Relaxed surfaces of Cu2MoO4 (R-3)

Miller indices refer to the conventional cell with roughly a = 14.8 Å, c = 9.9 Å. A slab's termination, or an adsorbate's site, needn't be the most stable one. Unless it was free, the lattice is the bulk crystal's, which may come from another functional.

A (01-12) slab (24 Cu, 12 Mo and 48 O atoms), relaxed in r2SCAN+U with the first 38 atoms held:
84
Lattice="9.0683 0 0 0 14.6891 0 0 0 23.7748" pbc="T T F"
O 1.082 7.628 8.816
O 1.457 12.42 8.814
Cu 5.748 1.201 8.919
O 1.277 2.158 8.883
Cu 0.887 5.653 9.022
O 4.56 12.428 9.195
O 4.167 2.503 9.344
O 4.698 7.233 9.279
Mo 4.775 9.037 9.258
Mo 0.031 13.391 9.347
Cu 7.886 10.314 9.806
O 7.753 12.305 9.832
O 3.234 9.734 9.866
Cu 2.801 11.669 10.035
O 6.582 4.858 10.167
O 6.123 9.547 10.341
Cu 1.676 8.622 10.432
O 6.317 0.243 10.545
Cu 5.966 12.869 10.503
O 0.505 14.446 10.73
Cu 0.856 1.82 10.771
Cu 5.146 6.067 10.843
O 0.699 5.142 10.934
O 0.24 9.831 11.108
Cu 4.021 3.02 11.24
O 8.138 2.384 11.442
O 3.588 4.955 11.409
Cu 8.005 4.375 11.469
Mo 6.791 1.298 11.928
O 2.655 12.186 11.931
Mo 2.048 5.652 12.017
O 2.125 7.456 11.995
O 2.262 2.261 12.08
Cu 5.935 9.036 12.253
O 5.545 12.531 12.392
Cu 1.074 13.488 12.356
O 5.365 2.27 12.46
O 5.74 7.061 12.459
O 8.956 7.455 6.22
O 1.724 9.596 6.476
O 6.146 12.363 6.533
O 3.212 12.518 6.644
O 3.114 2.347 6.652
Cu 3.511 9.528 6.826
Cu 7.484 13.469 7.11
Cu 7.011 10.845 7.189
Mo 0.455 8.541 7.373
Cu 1.765 11.262 7.378
O 5.505 5.11 7.519
Mo 4.655 13.023 7.492
O 4.762 0.068 7.63
O 5.169 9.621 7.56
O 8.132 9.582 7.938
O 8.35 5.217 7.976
O 8.643 14.545 7.999
O 6.87 2.611 8.123
O 2.429 4.697 8.146
Mo 2.8 2.912 8.211
Cu 8.593 2.073 8.38
Mo 6.845 4.439 8.414
Cu 3.816 5.875 8.395
Cu 3.005 8.816 12.877
Mo 9.046 10.25 12.86
Cu 7.297 12.616 12.896
O 4.393 9.992 13.13
Mo 4.021 11.778 13.064
O 9.02 12.079 13.151
O 7.247 0.144 13.276
O 7.759 5.108 13.336
O 7.54 9.473 13.299
O 2.062 14.621 13.644
O 1.654 5.068 13.714
Mo 2.168 1.667 13.783
O 1.316 9.578 13.755
Cu 5.059 3.429 13.894
Mo 6.368 6.148 13.901
Cu 8.88 3.845 14.085
Cu 8.406 1.221 14.164
Cu 3.312 5.16 14.449
O 3.61 2.172 14.63
O 3.709 12.343 14.623
O 0.677 2.326 14.741
O 5.099 5.092 14.799
O 6.935 7.234 15.055
